Relaxed point defects in SrBe2P2 (P-3m1)

Each is one defect in a periodic cell, named by the atoms that it adds and removes. Nearby atoms may have rearranged, and its site needn't be the most stable one. Unless it was free, the lattice is the bulk crystal's, which may come from another functional.

One P vacancy (Be20P19Sr10, charge +3), loosely relaxed in r2SCAN+rVV10:
49
Lattice="-5.7056 -3.2941 -6.9027 -5.7056 -3.2941 6.9027 -7.6075 6.5883 0" pbc="T T T"
P -9.527 -1.111 -4.891
P -11.371 2.156 -4.886
Be -13.299 1.087 -4.23
Be -9.467 1.068 -4.232
Be -8.106 -2.49 -4.123
Be -10.91 4.09 -4.126
Be -13.311 -1.1 -2.653
Be -9.54 -1.056 -2.64
Be -15.182 2.14 -2.637
Be -11.448 2.145 -2.645
Be -7.67 2.182 -2.646
Be -5.7 -1.098 -2.437
P -7.567 -2.167 -2.113
P -3.841 -2.174 -2.124
P -5.707 1.052 -2.111
P -9.507 -5.485 -2.044
P -11.403 -2.194 -2.044
P -13.314 1.09 -2.036
P -9.532 1.103 -2.041
Sr -13.355 -3.257 -0.081
Sr -9.444 -3.262 -0.092
Sr -15.203 -0.003 -0.04
Sr -11.422 0 -0.021
Sr -7.619 0.043 0.017
Sr -3.786 -0.004 0.011
Sr -13.293 3.26 0.012
Sr -9.522 3.292 -0.015
Sr -5.723 3.273 -0.04
P -13.307 -1.091 2.016
P -9.49 -1.087 2.02
P -5.726 -1.115 2.014
P -15.206 2.192 2.014
P -11.404 2.199 2.031
P -7.606 2.213 2.025
P -9.503 5.47 2.017
Be -3.854 -2.217 2.624
Be -13.276 1.125 2.616
Be -9.503 1.148 2.623
Be -5.761 1.071 2.624
Be -7.597 -2.191 2.667
Be -11.401 -1.623 2.778
Be -5.688 -1.088 4.249
Be -11.403 2.187 4.25
Be -7.59 -4.349 4.257
Be -9.452 -1.102 4.265
P -13.331 1.094 4.838
P -9.511 1.088 4.844
P -7.59 -2.188 4.881
Sr -13.296 3.229 6.827

One P vacancy (Be20P19Sr10, charge +1), loosely relaxed in r2SCAN+rVV10:
49
Lattice="-5.7056 -3.2941 -6.9027 -5.7056 -3.2941 6.9027 -7.6075 6.5883 0" pbc="T T T"
Sr -5.715 -3.288 -6.893
P -9.498 -1.116 -4.877
P -11.385 2.164 -4.872
Be -13.299 1.086 -4.254
Be -9.485 1.068 -4.261
Be -7.83 -2.345 -4.175
Be -11.175 4.241 -4.187
Be -5.707 -1.107 -2.75
Be -9.523 -1.086 -2.652
Be -13.316 -1.096 -2.644
Be -15.213 2.182 -2.642
Be -11.418 2.183 -2.647
Be -7.622 2.196 -2.646
P -7.587 -2.171 -2.072
P -3.835 -2.177 -2.096
P -5.704 1.056 -2.091
P -9.514 -5.475 -2.027
P -11.41 -2.192 -2.033
P -13.319 1.102 -2.04
P -9.514 1.108 -2.043
Sr -13.294 -3.299 0
Sr -9.49 -3.29 -0.017
Sr -5.702 -3.289 -0.014
Sr -15.206 -0.005 -0.018
Sr -11.42 -0.001 -0.012
Sr -7.594 0.003 -0.012
Sr -3.816 -0.007 -0.014
Sr -9.515 3.301 -0.009
Sr -5.717 3.285 -0.027
P -13.308 -1.097 2.024
P -9.495 -1.098 2.029
P -5.708 -1.111 2.035
P -15.203 2.187 2.023
P -11.41 2.196 2.042
P -7.597 2.187 2.029
P -9.507 5.473 2.034
Be -7.601 -2.199 2.646
Be -13.303 1.104 2.631
Be -9.502 1.112 2.641
Be -5.723 1.083 2.634
Be -11.429 4.372 2.641
Be -11.403 -1.916 2.721
Be -7.603 -4.383 4.252
Be -9.498 -1.096 4.26
Be -5.702 -1.092 4.267
Be -11.408 2.198 4.267
P -7.607 -2.189 4.876
P -13.319 1.104 4.865
P -9.51 1.095 4.872

One P vacancy (Be20P19Sr10, charge +2, atomic moments summing to 0.2 μB), loosely relaxed in r2SCAN+rVV10:
49
Lattice="-5.7056 -3.2941 -6.9027 -5.7056 -3.2941 6.9027 -7.6075 6.5883 0" pbc="T T T"
P -9.518 -1.113 -4.885
P -11.376 2.154 -4.88
Be -13.3 1.086 -4.241
Be -9.477 1.066 -4.245
Be -11.021 4.154 -4.155
Be -7.989 -2.431 -4.148
Be -13.31 -1.097 -2.649
Be -9.53 -1.072 -2.648
Be -5.702 -1.104 -2.563
Be -15.199 2.156 -2.64
Be -11.431 2.162 -2.647
Be -7.647 2.192 -2.648
P -7.578 -2.173 -2.09
P -3.832 -2.178 -2.108
P -5.705 1.058 -2.102
P -9.511 -5.481 -2.039
P -11.404 -2.192 -2.042
P -13.315 1.098 -2.039
P -9.521 1.104 -2.042
Sr -13.324 -3.277 -0.042
Sr -9.475 -3.287 -0.049
Sr -15.214 -0.003 -0.031
Sr -11.419 0.007 -0.018
Sr -7.605 0.024 0.002
Sr -3.801 -0.017 -0.001
Sr -13.296 3.282 -0.002
Sr -9.522 3.296 -0.012
Sr -5.723 3.287 -0.036
P -13.315 -1.088 2.017
P -9.492 -1.087 2.023
P -5.72 -1.114 2.024
P -15.2 2.191 2.016
P -11.408 2.196 2.036
P -7.602 2.203 2.026
P -9.511 5.464 2.026
Be -13.29 1.116 2.623
Be -9.503 1.134 2.632
Be -5.746 1.077 2.627
Be -11.449 4.367 2.631
Be -7.601 -2.194 2.655
Be -11.406 -1.741 2.75
Be -7.591 -4.366 4.253
Be -9.472 -1.096 4.261
Be -5.694 -1.09 4.257
Be -11.402 2.192 4.256
P -7.599 -2.19 4.876
P -13.322 1.1 4.851
P -9.507 1.093 4.857
Sr -13.3 3.265 6.872

One Sr vacancy (Be20P20Sr9, charge -2), loosely relaxed in r2SCAN+rVV10:
49
Lattice="-5.7056 -3.2941 -6.9027 -5.7056 -3.2941 6.9027 -7.6075 6.5883 0" pbc="T T T"
P -9.506 -1.095 -4.87
P -5.701 -1.127 -4.831
P -11.425 2.2 -4.826
Be -7.568 -2.213 -4.263
Be -13.308 1.138 -4.264
Be -9.532 1.117 -4.257
Be -11.429 4.377 -4.272
Be -7.671 -4.421 -2.661
Be -7.602 2.232 -2.659
Be -13.324 -1.095 -2.626
Be -9.51 -1.09 -2.628
Be -5.71 -1.074 -2.631
Be -11.408 2.191 -2.634
P -9.564 -5.518 -2.06
P -11.421 -2.198 -2.047
P -7.641 -2.192 -2.008
P -3.804 -2.18 -2.021
P -13.345 1.09 -2.012
P -9.503 1.115 -2.012
P -5.698 1.127 -2.009
Sr -13.268 -3.426 -0.015
Sr -9.579 -3.394 -0.008
Sr -15.329 -0.019 -0.012
Sr -11.416 0.003 -0.013
Sr -7.597 -0.011 -0.003
Sr -3.676 0.045 -0.003
Sr -13.32 3.274 -0.008
Sr -9.421 3.396 -0.008
Sr -5.752 3.406 -0.001
P -13.319 -1.134 1.994
P -9.511 -1.124 1.997
P -5.669 -1.092 1.993
P -15.215 2.175 2.008
P -11.377 2.187 1.994
P -7.594 2.19 2.037
P -9.453 5.515 2.045
Be -11.415 -2.238 2.643
Be -7.605 -2.196 2.62
Be -13.307 1.069 2.615
Be -9.507 1.083 2.611
Be -5.69 1.091 2.615
Be -11.345 4.416 2.645
Be -9.484 -1.124 4.242
Be -5.708 -1.144 4.247
Be -11.447 2.208 4.249
Be -15.196 2.206 4.258
P -7.59 -2.205 4.812
P -13.314 1.122 4.814
P -9.509 1.089 4.853

One Be vacancy (Be19P20Sr10, charge -2), relaxed in r2SCAN+rVV10:
49
Lattice="-5.7056 -3.2941 -6.9027 -5.7056 -3.2941 6.9027 -7.6075 6.5883 0" pbc="T T T"
Sr -5.731 -3.278 -6.879
P -9.502 -1.119 -4.872
P -5.705 -1.111 -4.903
P -11.403 2.195 -4.861
Be -13.302 1.09 -4.277
Be -9.506 1.085 -4.27
Be -7.534 -2.166 -4.194
Be -3.869 -2.152 -4.201
Be -7.684 -4.386 -2.626
Be -9.533 -1.183 -2.623
Be -13.329 -1.079 -2.635
Be -11.341 2.213 -2.611
Be -7.557 2.242 -2.618
P -7.739 -2.279 -2.019
P -11.47 -2.197 -2.044
P -17.158 1.07 -2.045
P -13.319 1.107 -2.046
P -9.492 1.061 -2.046
P -5.697 1.238 -2.022
P -11.302 4.338 -2.016
Sr -5.7 -3.263 -0.092
Sr -7.553 -0.037 -0.097
Sr -3.825 -0.018 -0.077
Sr -13.311 -3.305 0.026
Sr -9.552 -3.319 0.02
Sr -15.212 0.031 0.011
Sr -11.405 -0.014 -0.004
Sr -9.464 3.269 -0.013
Sr -5.692 3.324 0.001
P -13.304 -1.103 2.036
P -9.481 -1.097 2.024
P -5.679 -1.111 2.026
P -15.192 2.202 2.03
P -11.397 2.181 2.014
P -7.581 2.17 2.018
P -9.504 5.467 2.029
Be -7.591 -2.195 2.62
Be -13.309 1.103 2.634
Be -9.482 1.088 2.625
Be -5.683 1.092 2.628
Be -11.389 4.379 2.623
Be -11.397 -2.286 2.704
Be -5.743 -1.109 4.262
Be -9.553 -1.032 4.277
Be -15.205 2.159 4.283
Be -11.422 2.197 4.267
P -7.629 -2.177 4.852
P -13.299 1.134 4.863
P -9.502 1.157 4.862

One interstitial P atom (Be20P21Sr10, charge +1), loosely relaxed in r2SCAN+rVV10:
51
Lattice="-5.7056 -3.2941 -6.9027 -5.7056 -3.2941 6.9027 -7.6075 6.5883 0" pbc="T T T"
P -9.469 -1.146 -4.875
P -11.379 2.171 -4.857
P -5.629 -1.435 -4.776
Be -7.697 -2.445 -4.256
Be -13.299 1.055 -4.286
Be -9.482 1.091 -4.283
Be -11.277 4.266 -4.172
P -6.567 -0.003 -3.413
Be -5.759 -1.845 -2.66
Be -9.529 -1.177 -2.664
Be -13.297 -1.095 -2.651
Be -15.296 2.016 -2.652
Be -7.711 2.387 -2.692
Be -11.404 2.13 -2.636
P -13.324 1.067 -2.072
P -9.485 1.074 -2.089
P -5.603 1.474 -2.136
P -9.596 -5.533 -2.039
P -7.71 -2.464 -2.018
P -11.42 -2.211 -2.039
P -11.402 4.295 -1.971
Sr -7.496 -0.014 -0.189
Sr -11.403 0.033 -0.088
Sr -15.265 0.043 -0.039
Sr -3.823 -0.022 -0.039
Sr -9.49 3.226 0.016
Sr -5.703 3.371 0.046
Sr -7.654 6.542 -0.045
Sr -13.269 -3.259 0.11
Sr -9.583 -3.316 0.06
Sr -13.308 3.239 0.06
P -9.45 -0.977 1.945
P -5.724 -1.103 2.009
P -13.373 -0.869 1.991
P -7.563 2.174 2.005
P -9.547 5.375 2.002
P -7.648 -4.339 2.076
P -11.402 2.198 2.053
Be -7.625 -2.152 2.639
Be -11.417 -1.464 2.646
Be -5.706 1.076 2.619
Be -13.352 1.245 2.635
Be -9.467 1.174 2.633
Be -11.449 4.359 2.624
Be -9.35 -0.911 4.176
Be -7.653 -4.336 4.272
Be -5.728 -1.108 4.254
Be -11.45 2.196 4.27
P -7.637 -2.151 4.87
P -13.372 1.152 4.874
P -9.486 1.162 4.878

One interstitial P atom (Be20P21Sr10, charge +3), loosely relaxed in r2SCAN+rVV10:
51
Lattice="-5.7056 -3.2941 -6.9027 -5.7056 -3.2941 6.9027 -7.6075 6.5883 0" pbc="T T T"
P -11.377 2.198 -4.897
P -9.398 -1.139 -4.813
P -5.562 -0.985 -4.835
Be -13.213 1.048 -4.251
Be -8.19 -2.788 -4.16
Be -9.484 1.294 -4.244
Be -11.222 4.304 -4.235
P -7.392 -0.667 -3.639
Be -4.98 -0.749 -2.792
Be -13.328 -1.081 -2.661
Be -15.203 1.974 -2.726
Be -11.42 2.186 -2.686
Be -7.594 2.244 -2.695
Be -9.761 -1.087 -2.603
P -7.761 -2.278 -2.171
P -13.294 1.107 -2.058
P -9.519 1.104 -2.079
P -5.581 1.164 -2.082
P -11.488 -2.207 -2.026
P -17.103 1.085 -2.049
P -11.294 4.387 -2.044
Sr -13.305 -3.296 -0.056
Sr -7.536 -0.003 -0.085
Sr -9.507 -3.283 -0.022
Sr -15.19 0.017 -0.039
Sr -11.386 0.035 -0.024
Sr -3.728 -0.041 -0.039
Sr -9.45 3.219 -0.038
Sr -13.272 3.29 -0.037
Sr -5.652 3.345 -0.042
P -13.271 -1.071 2.005
P -5.668 -1.13 1.999
P -9.411 -1.028 1.968
P -15.185 2.207 2.002
P -11.38 2.168 2.001
P -7.508 2.19 2.01
P -9.491 5.305 1.964
Be -7.57 -2.198 2.611
Be -11.263 -1.971 2.583
Be -13.271 1.12 2.614
Be -9.456 1.122 2.602
Be -11.429 4.293 2.616
Be -5.866 0.925 2.727
Be -5.671 -1.132 4.238
Be -9.357 -1.014 4.189
Be -15.105 2.224 4.236
Be -11.391 2.172 4.228
P -7.551 -2.181 4.841
P -13.275 1.101 4.846
P -9.485 1.125 4.819
Sr -13.29 3.287 6.881

One interstitial P atom (Be20P21Sr10, charge -1), loosely relaxed in r2SCAN+rVV10:
51
Lattice="-5.7056 -3.2941 -6.9027 -5.7056 -3.2941 6.9027 -7.6075 6.5883 0" pbc="T T T"
P -4.67 -2.276 -5.138
P -9.55 -1.163 -4.849
P -11.232 2.013 -4.769
P -6.095 -0.736 -4.707
Be -13.27 1.122 -4.254
Be -7.726 -2.19 -4.242
Be -9.406 0.961 -4.24
Be -10.716 4.092 -3.958
Be -7.644 -4.352 -2.669
Be -7.659 2.196 -2.651
Be -13.366 -1.058 -2.636
Be -9.553 -1.123 -2.62
Be -5.802 -1.012 -2.559
Be -11.427 2.174 -2.588
P -9.575 -5.448 -2.144
P -11.471 -2.184 -2.036
P -7.669 -2.193 -1.992
P -3.845 -2.143 -2.008
P -13.372 1.134 -2.024
P -9.538 1.084 -2.022
P -5.765 1.167 -1.977
Sr -5.717 -3.26 -0.01
Sr -13.417 -3.242 -0.042
Sr -11.455 0 -0.016
Sr -7.642 0.007 0.009
Sr -3.836 0.038 0.014
Sr -15.364 0.094 0.015
Sr -9.486 3.312 -0.01
Sr -5.73 3.342 0.036
Sr -9.601 -3.335 0.075
P -9.516 -1.056 2.039
P -5.718 -1.077 2.005
P -1.86 -1.066 2.002
P -13.344 -1.012 2.02
P -11.347 2.207 1.985
P -7.607 2.222 2.043
P -15.019 2.26 2.077
Be -3.77 -2.172 2.573
Be -7.587 -2.15 2.617
Be -9.485 1.144 2.607
Be -5.746 1.107 2.625
Be -13.201 1.172 2.58
Be -11.465 -1.934 2.675
Be -5.769 -1.058 4.233
Be -11.455 2.226 4.207
Be -7.634 -4.335 4.259
Be -9.596 -1.04 4.259
P -7.712 -2.121 4.815
P -13.343 1.066 4.788
P -9.58 1.169 4.849
Sr -5.866 -3.371 6.605

One interstitial Sr atom (Be20P20Sr11, charge +2), loosely relaxed in r2SCAN+rVV10:
51
Lattice="-5.7056 -3.2941 -6.9027 -5.7056 -3.2941 6.9027 -7.6075 6.5883 0" pbc="T T T"
P -9.607 -1.045 -4.929
P -5.723 -0.948 -4.907
P -11.261 2.152 -4.889
Be -7.875 -2.004 -4.308
Be -13.368 0.754 -4.29
Be -9.398 1.093 -4.287
Sr -13.307 3.294 -3.486
Be -7.901 -4.541 -2.662
Be -13.329 -1.222 -2.67
Be -9.612 -1.095 -2.682
Be -5.657 -0.758 -2.676
Be -11.141 1.989 -2.662
Be -7.591 2.243 -2.689
P -11.431 -2.219 -2.071
P -7.746 -2.15 -2.079
P -3.678 -2.077 -2.069
P -13.286 0.944 -2.061
P -17.218 1.036 -2.035
P -9.404 1.041 -2.04
P -5.701 1.225 -2.04
Sr -13.34 -3.255 -0.056
Sr -5.743 3.335 -0.051
Sr -9.521 -3.291 -0.031
Sr -15.189 0.002 -0.036
Sr -11.372 -0.04 -0.009
Sr -7.56 -0.042 -0.015
Sr -3.825 0.048 -0.023
Sr -9.493 3.233 -0.047
Sr -13.258 3.305 -0.008
P -13.284 -1.077 2.005
P -9.479 -1.11 2.008
P -5.689 -1.117 2.01
P -7.609 2.067 1.975
P -11.398 2.151 1.993
P -15.099 2.261 1.969
P -9.628 5.372 2.001
Be -7.583 -2.153 2.612
Be -11.389 -2.077 2.605
Be -5.716 1.05 2.623
Be -13.265 1.092 2.595
Be -9.524 1.051 2.606
Be -16.809 1.249 2.596
Be -11.498 4.298 2.613
Be -7.512 -4.298 4.225
Be -9.491 -1.055 4.23
Be -5.744 -1.093 4.243
Be -11.428 2.154 4.225
P -7.614 -2.15 4.843
P -13.32 1.115 4.827
P -9.535 1.106 4.828
Sr -5.745 -3.299 6.844

One interstitial Be atom (Be21P20Sr10, charge +2), relaxed in r2SCAN+rVV10:
51
Lattice="-5.7056 -3.2941 -6.9027 -5.7056 -3.2941 6.9027 -7.6075 6.5883 0" pbc="T T T"
P -9.511 -1.083 -4.89
P -5.69 -1.167 -4.844
P -11.44 2.213 -4.849
Be -7.669 -2.141 -4.305
Be -13.291 0.998 -4.31
Be -11.318 4.431 -4.316
Be -9.473 1.095 -4.229
Be -13.291 3.282 -3.481
Be -13.317 -1.121 -2.688
Be -9.538 -1.099 -2.675
Be -7.687 -4.422 -2.594
Be -5.723 -1.009 -2.599
Be -11.338 2.137 -2.597
Be -7.618 2.203 -2.642
P -7.577 -2.209 -2.058
P -3.861 -2.222 -2.072
P -13.319 1.162 -2.067
P -9.52 -5.485 -2.017
P -11.416 -2.176 -2.04
P -9.498 1.081 -2.018
P -5.72 1.122 -2.019
Sr -13.304 -3.29 -0.022
Sr -9.519 -3.287 -0.003
Sr -15.195 -0.005 -0.007
Sr -11.411 -0.004 0.015
Sr -7.597 -0.014 0.02
Sr -3.8 0.005 0
Sr -13.295 3.303 0.037
Sr -9.507 3.288 -0.005
Sr -5.708 3.306 -0.026
P -13.304 -1.122 2.033
P -9.503 -1.12 2.038
P -5.667 -1.104 2.046
P -15.19 2.191 2.01
P -11.383 2.196 2.038
P -7.586 2.167 2.009
P -9.437 5.515 2.063
Be -7.593 -2.193 2.636
Be -13.286 1.086 2.628
Be -9.508 1.086 2.633
Be -5.686 1.088 2.635
Be -11.399 -2.175 2.68
Be -11.416 4.37 2.683
Be -7.591 -4.371 4.214
Be -9.504 -1.09 4.262
Be -5.72 -1.088 4.265
Be -11.415 2.194 4.258
P -13.34 1.101 4.847
P -7.625 -2.194 4.855
P -9.507 1.117 4.857
Sr -13.322 3.284 6.854

P in place of one Sr atom (Be20P21Sr9, charge +1), loosely relaxed in r2SCAN+rVV10:
50
Lattice="-5.7056 -3.2941 -6.9027 -5.7056 -3.2941 6.9027 -7.6075 6.5883 0" pbc="T T T"
P -13.171 3.364 -5.826
P -9.497 -1.112 -4.903
P -5.708 -1.202 -4.824
P -11.482 2.223 -4.833
Be -7.665 -2.145 -4.166
Be -9.209 0.938 -4.216
Be -13.275 0.991 -4.164
Be -11.315 4.438 -4.149
Be -7.573 -4.369 -2.71
Be -13.331 -1.119 -2.652
Be -9.543 -1.114 -2.651
Be -7.621 2.271 -2.698
Be -5.733 -1.135 -2.608
Be -11.466 2.213 -2.614
P -9.499 -5.471 -2.191
P -11.426 -2.195 -2.08
P -9.531 1.123 -2.109
P -5.703 1.107 -2.103
P -7.649 -2.204 -2.003
P -3.816 -2.185 -2.006
P -13.344 1.095 -2.011
Sr -13.278 -3.388 -0.085
Sr -9.579 -3.415 -0.059
Sr -15.348 -0.027 -0.079
Sr -11.423 -0.004 -0.074
Sr -7.632 0.024 -0.054
Sr -3.713 0.024 -0.073
Sr -9.448 3.367 -0.051
Sr -5.732 3.352 -0.065
Sr -13.323 3.272 -0.02
P -13.305 -1.118 1.928
P -5.731 -1.096 1.939
P -11.408 2.168 1.947
P -9.505 -1.08 1.954
P -15.237 2.158 1.982
P -7.59 2.188 2.009
P -9.267 5.619 1.955
Be -7.65 -2.218 2.612
Be -13.337 1.07 2.603
Be -9.507 1.115 2.606
Be -5.706 1.086 2.618
Be -4.189 -2.42 2.681
Be -11.383 -1.852 2.684
Be -9.445 -1.116 4.208
Be -5.722 -1.111 4.21
Be -15.165 2.219 4.243
Be -11.415 2.188 4.214
P -7.571 -2.216 4.792
P -13.301 1.141 4.789
P -9.503 1.079 4.825

P in place of one Sr atom (Be20P21Sr9, charge -1), loosely relaxed in r2SCAN+rVV10:
50
Lattice="-5.7056 -3.2941 -6.9027 -5.7056 -3.2941 6.9027 -7.6075 6.5883 0" pbc="T T T"
P -9.5 -1.101 -4.864
P -11.439 2.193 -4.802
P -5.712 -1.119 -4.683
Be -7.58 -2.204 -4.218
Be -13.302 1.111 -4.233
Be -9.531 1.104 -4.236
Be -11.453 4.359 -4.239
Be -7.594 2.188 -2.65
Be -7.522 -4.286 -2.634
Be -13.34 -1.081 -2.639
Be -9.506 -1.066 -2.629
Be -11.416 2.178 -2.612
Be -5.684 -1.064 -2.538
P -11.428 -2.137 -2.064
P -17.189 0.929 -2.091
P -13.37 1.073 -1.974
P -9.503 1.099 -1.994
P -11.412 4.361 -1.974
P -7.655 -2.182 -1.947
P -5.672 1.129 -1.931
Sr -13.212 -3.415 0.012
Sr -9.635 -3.443 0.025
Sr -15.307 -0.054 0.038
Sr -11.418 -0.026 0.017
Sr -7.581 -0.001 0.029
Sr -3.685 -0.015 0.04
Sr -13.32 3.267 0.004
Sr -9.416 3.4 0.002
Sr -5.75 3.388 0.032
P -13.306 -1.169 2.008
P -5.672 -1.11 2.024
P -15.218 2.14 1.993
P -11.372 2.168 1.979
P -7.593 2.188 2.046
P -9.49 -1.152 2.066
P -9.482 5.482 2.13
Be -7.557 -2.246 2.564
Be -13.304 1.027 2.593
Be -9.484 1.083 2.63
Be -5.683 1.132 2.611
Be -11.403 4.361 2.608
Be -11.415 -2.26 2.717
Be -5.707 -0.95 4.217
Be -15.225 2.034 4.205
Be -11.42 2.056 4.204
Be -9.586 -1.036 4.262
P -7.587 -2.364 4.763
P -13.306 1.044 4.782
P -9.49 1.068 4.874
P -5.751 -2.387 6.003

P in place of one Sr atom (Be20P21Sr9, charge -3), loosely relaxed in r2SCAN+rVV10:
50
Lattice="-5.7056 -3.2941 -6.9027 -5.7056 -3.2941 6.9027 -7.6075 6.5883 0" pbc="T T T"
P -9.539 -1.108 -4.859
P -5.733 -1.125 -4.739
P -11.406 2.181 -4.707
Be -11.451 4.361 -4.287
Be -7.596 -2.221 -4.236
Be -13.309 1.135 -4.243
Be -9.539 1.081 -4.224
Be -7.628 2.168 -2.67
Be -7.531 -4.323 -2.614
Be -13.365 -1.069 -2.628
Be -9.528 -1.098 -2.611
Be -5.72 -1.02 -2.557
Be -11.38 2.187 -2.554
P -9.501 -5.317 -2.255
P -11.459 -2.186 -2.061
P -7.637 -2.155 -1.984
P -3.818 -2.161 -1.99
P -13.309 1.119 -2.003
P -9.503 1.082 -1.976
P -5.705 1.166 -1.951
P -17.949 0.206 -0.504
Sr -9.618 -3.484 0
Sr -13.257 -3.447 -0.014
Sr -5.727 -3.302 -0.005
Sr -15.227 -0.027 0.006
Sr -11.452 -0.038 -0.023
Sr -7.617 0.001 0.016
Sr -3.692 0.033 -0.009
Sr -9.477 3.374 0.012
Sr -5.811 3.523 0.022
P -5.717 -1.12 1.947
P -13.331 -1.208 2.005
P -9.56 -1.151 1.995
P -11.421 2.125 1.967
P -15.237 2.158 2.006
P -7.615 2.187 2.046
P -9.506 5.479 2.085
Be -11.45 4.288 2.52
Be -7.658 -2.224 2.583
Be -13.332 1.017 2.581
Be -9.55 1.069 2.603
Be -5.715 1.083 2.598
Be -11.435 -2.257 2.691
Be -9.524 -1.096 4.222
Be -5.767 -1.04 4.167
Be -7.623 -4.395 4.252
P -13.404 1.01 4.745
Be -11.572 2.232 4.655
P -7.616 -2.181 4.767
P -9.551 1.126 4.841

P in place of one Sr atom (Be20P21Sr9, charge -2, atomic moments summing to 0.4 μB), loosely relaxed in r2SCAN+rVV10:
50
Lattice="-5.7056 -3.2941 -6.9027 -5.7056 -3.2941 6.9027 -7.6075 6.5883 0" pbc="T T T"
P -9.527 -1.083 -4.836
P -5.715 -1.121 -4.79
P -11.418 2.198 -4.711
Be -7.583 -2.193 -4.242
Be -3.846 -2.219 -4.242
Be -9.549 1.114 -4.2
Be -13.305 1.151 -4.234
Be -7.532 -4.324 -2.638
Be -13.332 -1.06 -2.615
Be -9.537 -1.087 -2.594
Be -5.727 -1.054 -2.585
Be -7.62 2.079 -2.634
Be -11.395 2.19 -2.557
P -9.607 -5.293 -2.156
P -7.646 -2.165 -1.988
P -3.833 -2.166 -1.975
P -11.463 -2.145 -2.026
P -13.345 1.111 -1.969
P -5.695 1.134 -1.982
P -9.511 1.095 -1.946
Sr -13.274 -3.412 0.012
Sr -9.592 -3.381 0.027
Sr -5.732 -3.286 0.015
Sr -15.387 -0.031 -0.026
Sr -11.446 0.017 0.019
Sr -7.609 0.007 0.026
Sr -3.682 0.042 0.015
Sr -9.48 3.392 0.038
Sr -5.765 3.467 0.022
P -7.638 -4.407 2.011
P -13.353 -1.125 2.047
P -9.538 -1.112 2
P -5.695 -1.086 1.992
P -1.86 -1.068 2.08
P -11.404 2.198 2.071
P -7.603 2.208 2.052
Be -7.633 -2.194 2.615
Be -3.774 -2.175 2.594
Be -13.341 1.087 2.593
Be -9.486 1.072 2.619
Be -5.702 1.107 2.627
Be -11.42 -2.23 2.678
Be -7.698 -4.373 4.237
Be -9.489 -1.133 4.237
Be -5.811 -0.993 4.213
Be -11.354 1.985 4.281
P -7.62 -2.19 4.802
P -9.453 1.034 4.848
P -13.444 1.055 4.781
P -12.46 2.943 5.919

P in place of one Be atom (Be19P21Sr10, charge +3), loosely relaxed in r2SCAN+rVV10:
50
Lattice="-5.7056 -3.2941 -6.9027 -5.7056 -3.2941 6.9027 -7.6075 6.5883 0" pbc="T T T"
P -9.499 -1.101 -4.868
P -11.38 2.174 -4.883
P -5.682 -1.111 -4.754
Be -7.73 -2.281 -4.327
Be -13.297 1.089 -4.261
Be -9.478 1.101 -4.277
Be -11.257 4.305 -4.337
Be -9.606 -0.973 -2.683
Be -15.178 2.076 -2.679
Be -11.504 2.103 -2.698
Be -7.755 2.224 -2.697
Be -13.307 -1.125 -2.636
P -5.72 -1.089 -2.598
P -3.87 -2.159 -2.068
P -7.57 -2.139 -2.052
P -5.725 1.053 -2.061
P -9.492 -5.456 -2.026
P -11.368 -2.184 -2.022
P -13.329 1.077 -2.033
P -9.567 1.161 -2.038
Sr -13.329 -3.287 -0.015
Sr -9.472 -3.273 0.024
Sr -15.213 -0.035 -0.026
Sr -11.399 0.023 -0.005
Sr -5.702 3.296 0.026
Sr -7.658 0.041 0.075
Sr -3.773 0.021 0.056
Sr -13.294 3.254 0.077
Sr -9.532 3.287 0.05
P -13.296 -1.092 2.022
P -9.498 -1.094 2.034
P -5.707 -1.104 2.022
P -15.185 2.172 2.033
P -9.498 5.481 2.035
P -11.393 2.191 2.057
P -7.595 2.201 2.058
Be -7.586 -2.195 2.638
Be -3.821 -2.204 2.643
Be -11.396 -2.032 2.564
Be -13.274 1.096 2.631
Be -9.504 1.118 2.648
Be -5.712 1.083 2.642
Be -7.541 -4.299 4.214
Be -9.395 -1.097 4.223
Be -5.666 -1.074 4.257
Be -11.405 2.191 4.26
P -7.577 -2.183 4.877
P -13.343 1.082 4.873
P -9.531 1.056 4.872
Sr -13.284 3.269 6.884

P in place of one Be atom (Be19P21Sr10, charge +1), relaxed in r2SCAN+rVV10:
50
Lattice="-5.7056 -3.2941 -6.9027 -5.7056 -3.2941 6.9027 -7.6075 6.5883 0" pbc="T T T"
Sr -5.717 -3.293 -6.878
P -9.522 -1.117 -4.885
P -11.386 2.181 -4.897
P -5.713 -1.113 -4.595
Be -7.747 -2.294 -4.271
Be -13.303 1.09 -4.285
Be -9.488 1.09 -4.288
Be -11.26 4.312 -4.289
Be -9.582 -1.107 -2.665
Be -15.253 2.104 -2.673
Be -11.4 2.122 -2.685
Be -7.666 2.268 -2.681
Be -13.296 -1.09 -2.636
P -5.7 -1.122 -2.4
P -7.791 -2.323 -2.056
P -13.311 1.112 -2.067
P -9.503 1.088 -2.066
P -5.704 1.334 -2.09
P -11.254 4.306 -2.085
P -9.528 -5.502 -2.025
P -11.418 -2.196 -2.021
Sr -13.299 -3.291 0.022
Sr -15.194 0.01 -0.037
Sr -11.408 0.015 -0.026
Sr -7.575 -0.01 -0.039
Sr -3.833 -0.003 -0.034
Sr -13.301 3.297 -0.012
Sr -9.468 3.265 0.021
Sr -5.703 3.33 0.011
Sr -9.554 -3.323 0.079
P -13.311 -1.074 2.005
P -9.483 -1.076 2.003
P -5.697 -1.108 2.023
P -15.18 2.197 2.013
P -11.399 2.188 2.037
P -7.581 2.179 2.032
P -9.526 5.458 2.01
Be -7.597 -2.185 2.629
Be -11.401 -2.022 2.622
Be -13.293 1.111 2.624
Be -9.489 1.114 2.628
Be -5.715 1.09 2.636
Be -11.418 4.369 2.634
Be -7.543 -4.335 4.232
Be -9.457 -1.015 4.228
Be -5.702 -1.092 4.272
Be -11.401 2.199 4.271
P -7.612 -2.169 4.863
P -13.334 1.14 4.866
P -9.488 1.117 4.865
